Relaxed structures from a DFT study of interstitial H near the interface of amorphous ZrO2 on amorphous Al2O3

They can include metastable forms and reference structures, such as a clean host or a free molecule. Learned potentials proposed many of the starting structures, and made any amorphous part.

A periodic cell (Al104HO316Zr80, net moment 1 μB), relaxed in HSE06:
501
Lattice="11 11 0 -11 11 0 0 0 23.5601" pbc="T T T"
Al 3.28 7.13 0.082
Al 3.28 18.13 0.086
O 0.698 4.505 0.157
Zr 0.016 6.551 0.176
O 0.699 15.504 0.154
Zr 0.016 17.549 0.171
Zr 1.098 9.462 0.392
Zr -6.383 13.235 0.427
Zr 4.612 13.235 0.433
Zr 1.098 20.462 0.391
O -1.403 3.079 0.526
O -3.891 7.256 0.498
O 7.115 7.252 0.488
O -1.4 14.077 0.523
O 3.731 5.406 0.553
O -8.717 11.148 0.581
O 2.287 11.148 0.582
O 3.728 16.406 0.556
Zr -2.887 12.786 0.808
Zr 8.11 12.794 0.81
Zr -6.53 9.977 1.044
Zr 4.47 9.974 1.04
O -0.913 8.271 1.067
Zr -2.962 8.904 1.059
Zr 8.042 8.892 1.053
O -0.912 19.272 1.061
O 1.658 7.557 1.26
O 1.645 18.556 1.271
O -6.634 7.754 1.432
O 4.37 7.754 1.424
O -2.437 10.938 1.414
O 8.557 10.942 1.424
O -3.59 4.988 1.601
O -3.587 15.988 1.6
O 0.85 1.947 1.681
O -4.701 9.797 1.74
O 6.303 9.787 1.736
O 0.85 12.944 1.68
Zr -5.672 5.765 1.904
Zr 5.329 5.76 1.899
O -6.666 12.055 1.99
O 4.345 12.055 1.996
O -6.014 14.65 2.006
O 4.983 14.652 2.013
O -0.782 5.846 2.115
O -0.783 16.846 2.112
Zr -0.005 3.813 2.177
Zr -0.006 14.808 2.17
O 0.744 9.809 2.384
O 0.739 20.813 2.381
O -4.055 12.615 2.575
O 6.958 12.624 2.601
O -7.697 9.851 2.684
O 3.308 9.852 2.682
Zr -8.931 11.582 2.761
Zr 2.066 11.579 2.764
O 1.587 4.32 3.114
Zr -0.361 8.052 3.076
O -2.518 8.946 3.114
O 8.496 8.94 3.109
O 1.584 15.314 3.115
Zr -0.347 19.05 3.066
Zr 2.975 7.91 3.228
Zr 2.98 18.913 3.247
Zr -2.727 5.342 3.401
O 3.927 6.117 3.369
O -4.353 6.696 3.38
O 6.657 6.7 3.379
Zr -3.59 10.782 3.407
Zr 7.426 10.776 3.379
Zr -2.72 16.344 3.398
O 3.924 17.119 3.381
O -1.528 3.592 3.57
Zr -5.828 13.37 3.596
Zr 5.166 13.38 3.605
O -1.526 14.593 3.563
O 1.256 7.087 3.89
O 1.261 18.068 3.906
O -7.712 12.574 4.112
O 3.284 12.576 4.116
O -1.968 11.707 4.218
O -4.048 14.937 4.218
O 6.949 14.941 4.226
O 9.016 11.694 4.257
O -1.616 6.955 4.388
O -1.597 17.958 4.388
O -4.918 9.603 4.47
O 6.117 9.613 4.482
O -10.027 11.725 4.465
O 0.968 11.723 4.463
Zr 2.68 4.974 4.622
Zr 2.665 15.975 4.623
O -6.577 14.898 4.702
O 4.411 14.907 4.711
Zr -3.537 7.96 4.875
Zr 7.482 7.953 4.881
O -0.098 8.954 4.97
Zr -2.657 13.495 5.016
Zr 8.341 13.502 5.03
O -0.065 19.958 4.958
O -7.519 8.409 5.12
O 3.496 8.407 5.099
O -4.535 12.48 5.142
O 6.434 12.516 5.191
Zr -0.611 10.822 5.535
Zr 10.412 10.816 5.538
O 1.839 3.394 5.667
O -3.485 6.005 5.723
O -2.495 9.615 5.685
O 8.554 9.573 5.696
O 1.826 14.392 5.674
O -3.459 16.995 5.705
Zr -8.676 12.401 5.962
Zr 2.311 12.391 5.965
Zr -5.146 15.752 5.98
Zr 5.839 15.761 5.999
O 1.611 5.929 6.142
Zr -0.094 7.159 6.091
Zr 4.789 9.464 6.131
Zr -0.075 18.149 6.074
Zr -6.217 9.466 6.15
O 1.622 16.929 6.168
O -0.963 1.954 6.272
O -0.787 5.183 6.298
O -6.863 11.433 6.313
O 4.121 11.415 6.313
O -0.994 12.931 6.275
O -0.766 16.17 6.291
O 4.169 5.904 6.425
O 4.174 16.915 6.465
O -3.253 3.496 6.694
O -4.502 8.341 6.652
O 6.518 8.34 6.67
O -3.257 14.494 6.69
O -9.718 10.865 6.775
O 1.253 10.869 6.774
Zr 0.745 4.132 7.213
O -6.077 14.294 7.2
O 4.891 14.281 7.208
Zr 0.762 15.133 7.234
O 1.13 8.101 7.445
Zr 5.761 12.442 7.415
O 1.129 19.1 7.447
Zr -2.485 5.268 7.532
Zr -5.26 12.431 7.464
Zr -2.466 16.248 7.524
Zr 2.895 6.884 7.65
Zr -3.193 9.72 7.584
Zr 7.832 9.757 7.562
O -1.095 10.474 7.592
O 9.935 10.479 7.606
O -3.231 11.826 7.649
O 7.805 11.844 7.619
O -1.574 7.305 7.659
Zr 2.899 17.906 7.684
O -1.542 18.268 7.672
O 1.58 2.32 7.916
O 3.793 8.729 7.93
O -5.18 10.371 7.929
O 5.835 10.391 7.9
O 1.58 13.317 7.925
O -4.554 5.294 7.982
O -7.221 8.744 7.96
O -4.542 16.345 7.963
Zr -1.409 1.633 8.253
Zr -1.449 12.619 8.258
O -0.967 3.74 8.429
O -0.966 14.734 8.42
O 1.525 5.468 8.517
Zr 0.716 9.875 8.464
O 1.574 16.459 8.546
Zr 0.767 20.877 8.459
O -6.975 12.016 8.917
O 4.039 12.049 8.916
Zr 5.133 15.226 9.043
Zr -5.853 15.27 9.031
O -4.815 13.445 9.225
O 6.209 13.42 9.212
H 6.083 7.867 9.279
O 4.075 6.076 9.399
O 4.117 17.063 9.449
O 0.04 0.749 9.519
O 8.334 9.212 9.455
O -2.625 9.261 9.482
Zr -6.667 10.05 9.543
Zr 4.288 10.083 9.472
O -0.019 11.731 9.528
O -2.377 5.592 9.555
O -2.383 16.578 9.559
O 3.272 3.629 9.711
O 2.2 10.472 9.732
O -8.782 10.433 9.8
Zr -8.721 12.79 9.778
Zr 2.273 12.797 9.783
O 3.241 14.652 9.771
Zr -1.512 7.45 9.935
Zr -1.501 18.428 9.905
O 5.776 8.408 10.014
O 0.085 8.703 10.048
O 0.065 19.725 10.042
O -2.012 2.176 10.122
O -2.054 13.194 10.118
O -5.225 8.523 10.176
O 2.305 18.409 10.298
Zr 2.228 5.319 10.436
O 2.296 7.396 10.393
Zr 2.166 16.337 10.486
Zr -1.365 4.086 10.623
O 0.849 14.74 10.646
Zr -1.386 15.051 10.624
O 0.875 3.755 10.658
O 5.87 10.886 10.668
O -5.158 10.974 10.698
O -0.399 6.074 11.131
Zr -6.517 7.291 11.095
Zr -5.391 12.916 11.097
Zr 5.636 12.854 11.072
O 5.617 15.013 11.071
O -5.389 15.072 11.066
O -0.353 17.077 11.097
Zr 4.328 7.263 11.235
Zr -3.707 9.626 11.191
Zr 7.373 9.661 11.223
O 3.748 9.248 11.332
Zr -0.75 0.892 11.454
O -7.331 9.13 11.455
Zr -0.784 11.84 11.471
O -7.295 12.643 11.468
O 3.732 12.6 11.455
O -2.547 7.871 11.599
Zr 1.636 8.948 11.596
O -2.54 18.861 11.582
Zr 1.571 19.951 11.576
O 1.31 1.464 11.747
O 1.319 12.449 11.736
O -2.747 11.326 11.923
O 8.274 11.326 11.915
O -2.739 4.468 12.129
O -2.741 15.471 12.136
O -0.798 2.755 12.245
O -4.821 6.56 12.188
O 6.175 6.581 12.225
O -0.802 13.728 12.249
O 3.263 16.924 12.204
Al -4.459 4.827 12.265
O 3.169 5.784 12.269
O -0.014 10.122 12.305
Al -4.461 15.857 12.277
O -0.025 21.129 12.288
Al 0.904 3.221 12.38
Al 0.898 14.181 12.365
Al -0.223 6.29 12.895
Al -8.259 12.241 12.926
Al 2.757 12.225 12.913
O -4.521 13.099 12.914
O 6.494 13.073 12.899
Al -0.21 17.281 12.869
O 1.146 18.465 13.013
Al -3.447 7.353 13.115
O 1.125 7.465 13.072
Al -3.436 18.351 13.113
O -4.042 9.103 13.156
O 7.001 9.116 13.158
O 0.694 15.786 13.217
O 0.63 4.78 13.281
O -8.882 10.488 13.412
O 2.139 10.476 13.407
Al -2.878 12.339 13.501
Al 8.135 12.35 13.508
O 2.219 13.892 13.549
O 2.201 2.898 13.574
O -1.908 6.33 13.697
O -1.879 17.321 13.682
Al 2.714 6.589 13.817
O -6.753 11.657 13.831
O 4.258 11.657 13.836
O -1.17 11.752 13.85
O 9.841 11.77 13.839
Al 2.766 17.59 13.813
O -4.371 4.63 14.028
O -4.37 15.631 14.039
Al -2.585 4.571 14.127
O -7.444 8.197 14.144
O 3.592 8.187 14.084
Al -10.673 10.686 14.066
Al 0.329 10.673 14.065
Al -2.585 15.561 14.13
O -2.341 2.838 14.438
Al -7.415 10.028 14.437
Al 3.603 10.023 14.433
Al -5.366 12.537 14.393
Al 5.646 12.538 14.392
O -2.346 13.828 14.436
O 4.391 5.876 14.677
O -3.965 11.464 14.699
O 7.05 11.465 14.701
O 4.395 16.882 14.662
Al -4.144 9.692 14.829
Al 6.865 9.691 14.836
Al 1.523 15.071 14.847
Al 1.507 4.077 14.87
O -4.225 7.333 14.903
O 6.792 7.342 14.901
O 0.843 1.188 15.112
Al -0.779 2.125 15.103
O 0.851 12.188 15.09
Al -0.781 13.117 15.088
Al 4.92 7.537 15.176
Al -6.088 7.551 15.19
O 1.951 5.819 15.278
Al -5.589 15.625 15.3
Al 5.418 15.633 15.295
O 1.958 16.817 15.251
O -5.814 9.504 15.432
O 5.19 9.5 15.418
O -0.19 9.641 15.403
O -0.195 20.64 15.393
O -0.177 3.814 15.542
O -5.769 13.827 15.548
O 5.239 13.837 15.535
O -0.174 14.826 15.492
O -2.777 9.178 15.826
O 8.225 9.182 15.84
O -2.581 5.209 15.972
O -7.942 10.791 15.962
O 3.053 10.772 15.957
O -2.575 16.209 15.967
Al -2.802 7.307 16.082
Al -2.799 18.313 16.09
O 2.384 3.18 16.19
Al -8.818 12.329 16.241
Al 2.185 12.318 16.229
O 2.385 14.173 16.174
O -1.03 7.079 16.392
O -1.026 18.082 16.387
Al -1.683 10.417 16.54
Al 9.313 10.421 16.549
O -1.389 12.217 16.493
O 9.596 12.218 16.492
Al -0.779 5.18 16.628
Al -0.773 16.18 16.612
Al 0.045 8.455 16.69
Al 0.048 19.459 16.684
O 4.338 7.39 16.844
O -6.672 7.371 16.852
Al 2.222 6.233 17.011
Al 2.234 17.235 16.994
O -5.159 15.881 17.062
O 5.838 15.883 17.058
Al -6.659 10.311 17.181
Al 4.341 10.308 17.178
O 1.613 7.911 17.348
Al -5.514 13.426 17.321
Al 5.484 13.431 17.31
O 1.614 18.91 17.342
O -5.73 11.755 17.438
O 5.263 11.76 17.4
Al -3.375 4.66 17.51
O -3.767 13.848 17.53
O 7.229 13.852 17.534
Al -3.37 15.654 17.504
O 0.694 16.493 17.545
O 0.686 5.498 17.566
O -3.649 7.151 17.674
Al -2.513 12.649 17.746
O -3.646 18.155 17.676
O -0.657 9.701 17.817
O -2.988 10.969 17.812
O 8.013 10.971 17.825
Al 8.481 12.653 17.752
O -0.65 20.706 17.815
O 2.45 12.529 17.939
Al 2.511 3.375 17.98
Al -5.388 7.629 18.001
Al 5.616 7.636 17.999
O -8.55 12.532 17.951
Al 2.512 14.371 17.968
O -1.451 4.369 18.123
O 3.168 5.177 18.083
O -1.441 15.362 18.11
O 3.168 16.17 18.068
O -5.459 9.355 18.196
O 5.547 9.364 18.197
O -8.033 10.061 18.4
O 2.971 10.062 18.4
Al 4.881 4.984 18.63
O -6.62 14.167 18.586
O 4.381 14.163 18.581
Al 4.876 15.981 18.628
Al 2.12 8.651 18.884
Al -4.107 10.223 18.905
Al 6.902 10.217 18.917
Al 2.119 19.647 18.881
O 1.139 14.536 19.142
O 1.136 3.538 19.154
Al 0.113 5.04 19.241
Al 0.119 16.039 19.225
O -3.41 16.104 19.247
O -1.908 2.052 19.326
O -3.42 5.108 19.254
O -1.904 13.047 19.321
O -5.71 6.582 19.357
O 5.298 6.587 19.355
Al -0.328 10.371 19.427
Al 2.655 11.496 19.449
Al -0.326 21.371 19.429
Al -3.008 6.942 19.459
Al -8.342 11.494 19.454
Al -3.006 17.935 19.458
O -1.279 6.827 19.678
O -3.348 8.828 19.703
O 7.659 8.823 19.709
O -1.275 17.819 19.669
Al -2.224 3.829 19.78
O 0.657 8.973 19.842
O -10.165 11.622 19.764
O 0.832 11.625 19.756
Al -2.216 14.823 19.773
O 0.655 19.968 19.838
O 1.104 6.223 20.187
O 3.021 7.912 20.178
O 1.108 17.22 20.178
O 3.019 18.913 20.18
O -4.329 11.408 20.28
O 6.67 11.409 20.283
Al 0.973 2.298 20.404
Al 0.969 13.302 20.398
O -8.275 12.992 20.474
O 2.722 12.993 20.468
O -5.69 15.434 20.45
O 5.304 15.432 20.452
Al -0.008 7.538 20.613
O -1.576 10.782 20.575
O 9.423 10.785 20.574
Al -7.053 14.212 20.583
Al 3.943 14.212 20.585
Al -0.008 18.532 20.607
Al -2.772 12.27 20.714
Al 8.227 12.274 20.718
O -0.774 15.211 20.744
O -0.783 4.218 20.753
O -7.282 10.622 20.765
O 3.718 10.624 20.764
Al 2.672 6.301 21.018
O -3.206 14.029 21.046
Al 2.672 17.302 21.02
O 7.789 14.029 21.052
Al -5.309 6.075 21.174
Al 5.692 6.074 21.175
O -3.761 6.949 21.175
O -3.757 17.942 21.175
O 2.956 4.519 21.358
Al -3.778 8.684 21.41
Al 7.223 8.677 21.414
Al -7.063 8.87 21.393
Al 3.937 8.871 21.39
Al -5.758 11.273 21.446
Al 5.24 11.275 21.447
O 2.952 15.519 21.359
O -5.968 13.221 21.602
O 5.028 13.221 21.606
O -5.364 9.356 21.698
O 5.638 9.355 21.696
Al -4.654 14.455 21.845
Al 6.34 14.457 21.849
O -6.703 6.946 21.942
O 4.298 6.946 21.94
O 0.424 2.404 22.113
O 0.426 13.402 22.11
O 0.041 8.046 22.318
Al -1.506 10.626 22.325
Al 9.493 10.628 22.323
O 0.036 19.039 22.311
O -2.566 12.012 22.489
O 8.433 12.012 22.494
Al -0.684 3.846 22.566
O -4.642 5.065 22.593
O -2.629 9.293 22.6
O 8.371 9.295 22.601
Al -0.682 14.842 22.561
O -4.643 16.062 22.594
O 1.93 6.34 22.673
O 1.929 17.343 22.675
O -1.609 5.491 22.963
O -1.608 16.485 22.957
Al 2.467 4.543 23.126
O -7.904 8.923 23.059
O 3.099 8.926 23.055
O 0.026 10.938 23.086
Al 2.466 15.543 23.127
O 0.023 21.936 23.086
O -5.942 11.344 23.224
O 5.06 11.344 23.226
Al 1.244 1.54 23.51
O 2.744 2.774 23.453
Al -3.282 5.699 23.525
Al 1.242 12.535 23.508
O -4.447 13.69 23.506
O 6.548 13.692 23.512
O 2.742 13.773 23.455
Al -3.278 16.691 23.523

A periodic cell (Al104HO316Zr80, charge -1), relaxed in HSE06:
501
Lattice="11 11 0 -11 11 0 0 0 23.5601" pbc="T T T"
Al 3.264 7.135 0.086
Al 3.264 18.138 0.105
O 0.695 4.511 0.157
Zr 0.006 6.557 0.176
O 0.697 15.507 0.157
Zr 0.009 17.553 0.178
Zr 1.09 9.467 0.398
Zr -6.377 13.233 0.422
Zr 4.618 13.232 0.431
Zr 1.089 20.464 0.398
O -1.404 3.082 0.525
O 3.719 5.409 0.548
O -3.895 7.27 0.488
O 7.118 7.266 0.483
O -1.402 14.083 0.529
O -8.724 11.145 0.585
O 2.277 11.15 0.585
O 3.718 16.413 0.565
Zr -2.886 12.774 0.794
Zr 8.114 12.783 0.815
O -0.92 8.28 1.061
Zr -2.975 8.927 1.069
Zr 8.029 8.918 1.066
Zr -6.537 9.982 1.059
Zr 4.465 9.973 1.054
O -0.921 19.278 1.062
O 1.656 7.558 1.248
O 1.647 18.558 1.27
O -6.64 7.757 1.446
O 4.36 7.751 1.43
O -2.418 10.931 1.382
O 8.572 10.939 1.406
O -3.604 4.998 1.601
O -3.608 15.995 1.613
O 0.85 1.956 1.679
O 0.852 12.956 1.684
O -4.708 9.817 1.756
O 6.294 9.809 1.756
Zr -5.686 5.768 1.91
Zr 5.308 5.76 1.903
O -6.683 12.051 1.981
O 4.321 12.053 1.994
O -6.032 14.645 2.003
O 4.975 14.649 2.009
O -0.803 5.851 2.111
O -0.772 16.859 2.109
Zr -0.01 3.821 2.176
Zr -0.018 14.822 2.175
O 0.726 9.816 2.384
O 0.727 20.812 2.384
O -4.081 12.6 2.496
O 6.93 12.604 2.556
O -7.709 9.848 2.698
O 3.287 9.843 2.683
Zr -8.947 11.58 2.764
Zr 2.064 11.584 2.767
O 1.574 4.332 3.118
Zr -0.398 8.078 3.075
O -2.537 8.945 3.12
O 8.476 8.947 3.116
O 1.576 15.326 3.115
Zr -0.377 19.048 3.066
Zr 2.951 7.902 3.241
Zr 2.971 18.919 3.275
Zr -2.744 5.341 3.401
O 3.901 6.101 3.374
O -4.371 6.696 3.38
O 6.62 6.708 3.366
Zr 7.394 10.787 3.45
Zr -2.767 16.332 3.435
O 3.913 17.119 3.394
Zr -3.613 10.808 3.453
O -1.54 3.598 3.563
Zr -5.824 13.348 3.579
Zr 5.17 13.361 3.592
O -1.539 14.61 3.573
O 1.213 7.117 3.884
O 1.241 18.097 3.918
O -1.922 11.723 4.143
O -7.708 12.53 4.115
O 3.289 12.565 4.122
O 9.047 11.723 4.197
O -4.093 14.897 4.215
O 6.93 14.92 4.217
O -1.649 6.949 4.389
O -1.622 17.949 4.38
O -4.968 9.564 4.458
O 6.056 9.567 4.468
O -10.042 11.723 4.463
O 0.975 11.718 4.467
Zr 2.684 4.945 4.644
Zr 2.666 15.96 4.631
O -6.609 14.836 4.727
O 4.403 14.882 4.713
Zr 7.454 7.948 4.859
Zr -3.576 7.964 4.871
O -0.16 8.951 4.981
O -4.46 12.357 4.978
Zr -2.662 13.477 4.994
Zr 8.335 13.494 5.01
O -0.126 19.957 4.967
O 3.447 8.395 5.115
O 6.487 12.416 5.082
O -7.541 8.406 5.158
Zr -0.628 10.835 5.517
Zr 10.381 10.826 5.524
O 1.803 3.356 5.65
O -2.569 9.7 5.646
O -3.476 16.953 5.644
O -3.526 5.993 5.721
O 8.459 9.659 5.654
O 1.803 14.382 5.66
Zr -8.678 12.38 5.963
Zr 2.321 12.386 5.97
Zr -5.198 15.733 6.013
Zr 5.826 15.719 6.004
O 1.546 5.897 6.116
Zr -0.145 7.12 6.057
Zr -0.088 18.161 6.076
Zr 4.77 9.417 6.155
Zr -6.227 9.492 6.164
O 1.619 16.927 6.161
O -0.997 1.936 6.288
O -0.841 5.137 6.27
O 4.134 11.386 6.312
O -1.016 12.893 6.261
O -0.764 16.19 6.312
O 4.101 5.888 6.383
O -6.857 11.466 6.354
O 4.158 16.876 6.472
O 6.507 8.293 6.641
O -3.291 3.464 6.681
O -4.515 8.356 6.656
O -3.23 14.466 6.674
O -9.729 10.846 6.763
O 1.243 10.875 6.776
Zr 0.693 4.074 7.185
O 4.884 14.22 7.213
Zr 0.769 15.132 7.238
O -6.055 14.309 7.273
O 1.069 8.085 7.412
Zr -2.516 5.236 7.525
Zr 5.704 12.364 7.5
Zr -2.494 16.245 7.492
O 1.11 19.093 7.452
Zr 2.808 6.868 7.634
O -1.603 7.258 7.641
Zr 7.815 9.673 7.576
Zr -3.23 9.763 7.571
O -1.12 10.472 7.592
O 9.907 10.46 7.57
Zr -5.323 12.472 7.648
O -1.621 18.336 7.625
O 7.746 11.789 7.664
O -3.278 11.856 7.723
Zr 2.892 17.907 7.671
O 1.588 2.293 7.923
O 3.758 8.687 7.947
O 5.821 10.303 7.936
O 1.623 13.32 7.908
O -4.541 16.323 7.9
O -4.578 5.255 7.984
O -7.231 8.738 7.972
O -5.213 10.363 7.955
Zr -1.484 1.594 8.265
Zr -1.448 12.613 8.252
O -1.014 3.71 8.421
Zr 0.718 9.859 8.443
O -0.944 14.7 8.406
O 1.523 5.358 8.475
O 1.574 16.461 8.545
Zr 0.737 20.894 8.458
O 4.003 11.936 8.914
O -6.943 12.045 8.977
Zr 5.105 15.197 9.05
Zr -5.796 15.391 9.217
O 6.153 13.381 9.252
O 3.908 6.106 9.367
O -2.711 9.21 9.446
O -4.806 13.526 9.357
O -0.055 0.703 9.526
O 8.409 9.277 9.494
O 0.037 11.759 9.501
O -2.331 16.566 9.517
O 4.108 17.04 9.457
O -2.415 5.57 9.552
Zr 4.324 9.947 9.556
Zr -6.692 10.037 9.57
O 3.273 3.668 9.804
O -8.802 10.433 9.79
O 2.187 10.378 9.795
Zr 2.281 12.734 9.769
Zr -8.709 12.888 9.81
O 3.223 14.62 9.766
Zr -1.57 7.443 9.896
Zr -1.52 18.436 9.907
O -0.093 8.829 10.026
O 0.079 19.695 10.034
O -2.064 2.182 10.132
O 1.895 7.37 10.139
O -2.025 13.171 10.122
H -4.926 16.894 10.133
O -5.258 8.509 10.194
O 5.868 8.509 10.178
O 2.315 18.394 10.316
Zr 2.074 5.418 10.448
Zr 2.166 16.321 10.482
O 0.838 3.734 10.629
Zr -1.405 4.066 10.615
Zr -1.366 15.043 10.61
O 5.815 10.916 10.74
O -5.161 10.958 10.704
O 0.834 14.75 10.654
Zr 4.765 7.089 11.034
O -0.415 6.062 11.106
Zr -6.538 7.277 11.103
Zr 5.633 12.858 11.14
O 5.604 15.022 11.08
O -0.353 17.077 11.098
Zr -3.717 9.62 11.189
Zr 7.333 9.629 11.205
Zr -5.427 12.895 11.176
O 3.648 8.906 11.285
O -5.543 14.99 11.304
Zr -0.8 0.878 11.463
Zr 1.555 8.866 11.473
O -7.35 9.127 11.467
Zr -0.763 11.832 11.456
O -7.328 12.562 11.485
O 3.719 12.607 11.46
O -2.567 7.85 11.587
O -2.519 18.847 11.597
Zr 1.557 19.951 11.56
O 1.28 1.466 11.747
O 1.321 12.448 11.732
O -2.725 11.297 11.922
O 8.232 11.363 11.934
O -2.76 4.47 12.145
O 3.261 6.044 12.116
O -2.73 15.456 12.12
O -4.839 6.557 12.21
O 3.254 16.9 12.216
O -0.82 2.762 12.255
Al -4.48 4.826 12.286
O 0.014 10.112 12.289
O -0.796 13.713 12.251
Al -4.435 15.83 12.312
O -0.044 21.123 12.29
Al 0.887 3.203 12.359
O 6.24 6.576 12.366
Al 0.901 14.173 12.365
Al -0.229 6.286 12.869
Al -8.286 12.224 12.942
Al 2.755 12.219 12.919
Al -0.195 17.274 12.862
O 1.131 7.458 13.008
O -4.499 13.046 12.956
O 6.486 13.116 12.956
O 1.15 18.463 13.017
Al -3.453 7.347 13.111
O 0.705 4.807 13.205
O -4.039 9.098 13.159
O 7.06 9.119 13.189
O 0.697 15.778 13.224
Al -3.357 18.372 13.168
O -8.891 10.479 13.413
O 2.152 10.502 13.426
Al -2.86 12.306 13.511
Al 8.125 12.352 13.523
O 2.205 2.905 13.55
O 2.215 13.883 13.56
O -1.894 6.324 13.693
O -1.849 17.305 13.697
Al 2.765 6.633 13.766
O -1.148 11.732 13.85
O 4.28 11.651 13.825
Al 2.755 17.587 13.814
O -6.759 11.656 13.857
O 9.834 11.767 13.85
O -4.378 4.635 14.052
Al -2.591 4.566 14.129
O -7.442 8.188 14.147
Al -10.68 10.681 14.06
Al 0.358 10.662 14.054
O -4.326 15.61 14.07
O 3.564 8.215 14.162
Al -2.55 15.545 14.154
Al -7.421 10.017 14.437
Al 3.6 10.034 14.449
Al -5.353 12.507 14.437
Al 5.645 12.536 14.425
O -2.325 13.807 14.439
O -2.341 2.839 14.456
O 4.421 5.881 14.626
O -3.942 11.436 14.731
O 7.052 11.472 14.731
O 4.389 16.873 14.681
Al 1.536 4.09 14.84
Al -4.137 9.666 14.839
Al 1.52 15.073 14.849
O -4.22 7.338 14.909
O 6.816 7.349 14.94
Al 6.882 9.697 14.857
O 0.856 1.195 15.089
Al -0.77 2.132 15.091
O 0.856 12.185 15.111
Al -0.767 13.102 15.091
O 1.988 5.832 15.23
Al -6.089 7.543 15.195
Al 4.929 7.546 15.178
Al -5.574 15.63 15.294
Al 5.411 15.626 15.317
O 1.951 16.82 15.258
O -5.815 9.495 15.434
O 5.207 9.506 15.44
O -0.172 9.632 15.394
O -0.188 20.647 15.401
O -0.163 3.843 15.482
O -5.766 13.836 15.546
O -0.174 14.825 15.499
O 5.23 13.827 15.573
O -2.761 9.164 15.831
O 8.24 9.193 15.868
O -2.574 5.216 15.971
O -7.96 10.766 15.964
O 3.089 10.812 15.97
O -2.555 16.203 15.985
Al -2.792 7.301 16.085
Al -2.79 18.33 16.127
O 2.385 3.178 16.173
Al -8.812 12.322 16.231
Al 2.19 12.335 16.24
O 2.384 14.186 16.184
O -1.017 7.078 16.388
O -1.02 18.088 16.408
Al -1.675 10.412 16.535
O -1.385 12.21 16.495
O 9.628 12.234 16.502
Al -0.763 5.186 16.609
Al 9.333 10.436 16.558
Al -0.764 16.178 16.624
Al 0.059 8.453 16.685
Al 0.056 19.466 16.692
O 4.341 7.356 16.842
O -6.665 7.376 16.861
Al 2.257 6.241 16.977
Al 2.237 17.237 16.999
O -5.151 15.881 17.06
O 5.847 15.888 17.071
Al -6.656 10.305 17.172
Al 4.356 10.318 17.192
O 1.628 7.91 17.341
Al -5.511 13.432 17.314
Al 5.497 13.426 17.343
O 1.621 18.912 17.348
O -5.737 11.761 17.375
Al -3.363 4.665 17.51
O 0.713 5.493 17.532
O 5.296 11.752 17.466
O -3.762 13.844 17.533
O 7.243 13.857 17.541
Al -3.364 15.651 17.509
O 0.702 16.494 17.555
O -3.641 7.151 17.676
Al -2.511 12.642 17.746
O -3.646 18.156 17.696
O -0.644 9.701 17.811
O -2.982 10.96 17.815
O 8.031 10.985 17.83
Al 8.503 12.666 17.756
O -0.634 20.715 17.822
O -8.546 12.533 17.941
O 2.462 12.54 17.949
Al 2.514 3.376 17.965
Al -5.378 7.635 18.006
Al 5.612 7.626 18.003
Al 2.517 14.381 17.977
O -1.43 4.372 18.11
O 3.179 5.168 18.059
O -1.428 15.363 18.124
O 3.177 16.176 18.074
O -5.448 9.364 18.194
O 5.549 9.352 18.2
O -8.022 10.063 18.403
O 2.972 10.065 18.399
Al 4.883 4.978 18.628
O -6.613 14.162 18.583
O 4.386 14.169 18.593
Al 4.884 15.987 18.638
Al 2.125 8.649 18.881
Al -4.088 10.209 18.915
Al 6.9 10.231 18.909
Al 2.127 19.652 18.886
O 1.142 3.54 19.14
Al 0.129 5.046 19.217
O 1.146 14.541 19.154
Al 0.122 16.042 19.237
O -3.404 16.105 19.249
O -1.889 2.06 19.331
O -3.402 5.108 19.252
O -1.895 13.045 19.317
O -5.698 6.589 19.362
O 5.287 6.58 19.356
Al -0.321 10.371 19.424
Al -0.321 21.375 19.439
Al -3.001 6.936 19.463
Al -8.342 11.498 19.452
Al 2.662 11.499 19.454
Al -3 17.942 19.466
O -1.269 6.824 19.666
O -3.34 8.815 19.711
O 7.666 8.839 19.708
O -1.27 17.827 19.677
Al -2.207 3.834 19.782
O 0.662 8.972 19.837
O -10.163 11.63 19.76
O 0.838 11.627 19.757
Al -2.211 14.823 19.775
O 0.663 19.974 19.845
O 1.118 6.23 20.163
O 3.028 7.919 20.178
O 1.112 17.225 20.185
O 3.025 18.914 20.183
O -4.329 11.406 20.27
O 6.675 11.416 20.284
Al 0.972 2.309 20.401
Al 0.974 13.302 20.406
O -8.276 12.997 20.467
O 2.726 12.995 20.477
O -5.689 15.432 20.451
O 5.31 15.438 20.454
Al -0.002 7.535 20.606
O -1.574 10.776 20.568
O 9.43 10.79 20.58
Al -7.053 14.212 20.584
Al 3.947 14.215 20.592
Al -0.002 18.538 20.615
O -0.766 4.225 20.749
Al -2.77 12.268 20.704
Al 8.233 12.278 20.717
O -7.285 10.625 20.768
O 3.723 10.628 20.762
O -0.775 15.215 20.752
Al 2.677 6.306 21.017
O -3.21 14.025 21.033
O 7.796 14.037 21.047
Al 2.675 17.306 21.029
Al -5.31 6.077 21.185
Al 5.692 6.076 21.177
O -3.753 6.938 21.179
O -3.763 17.953 21.165
O 2.956 4.521 21.352
Al -3.776 8.672 21.419
Al 7.226 8.686 21.412
Al -7.063 8.871 21.401
Al 3.939 8.875 21.395
Al -5.757 11.271 21.444
Al 5.245 11.275 21.45
O 2.958 15.523 21.364
O -5.966 13.217 21.595
O 5.035 13.223 21.605
O -5.361 9.354 21.685
O 5.639 9.359 21.692
Al -4.653 14.458 21.841
O -6.703 6.948 21.947
O 4.297 6.947 21.94
Al 6.349 14.457 21.855
O 0.426 2.41 22.111
O 0.427 13.407 22.114
O 0.029 8.04 22.309
Al -1.51 10.622 22.323
Al 9.49 10.633 22.332
O 0.037 19.048 22.317
O -2.566 12.012 22.471
O 8.432 12.02 22.489
Al -0.686 3.849 22.568
O -4.648 5.065 22.6
O -2.632 9.293 22.599
O 8.368 9.301 22.601
Al -0.684 14.846 22.57
O -4.636 16.067 22.588
O 1.922 6.343 22.662
O 1.926 17.346 22.678
O -1.617 5.491 22.96
O -1.614 16.488 22.964
Al 2.462 4.543 23.121
O -7.903 8.926 23.064
O 3.097 8.929 23.055
O 0.026 10.937 23.074
Al 2.464 15.546 23.132
O 0.025 21.944 23.084
O -5.942 11.336 23.222
O 5.054 11.34 23.228
O 2.747 2.773 23.445
Al 1.243 1.54 23.51
Al -3.288 5.71 23.528
Al 1.243 12.542 23.514
O -4.447 13.695 23.491
O 6.552 13.69 23.509
O 2.747 13.776 23.454
Al -3.284 16.697 23.54
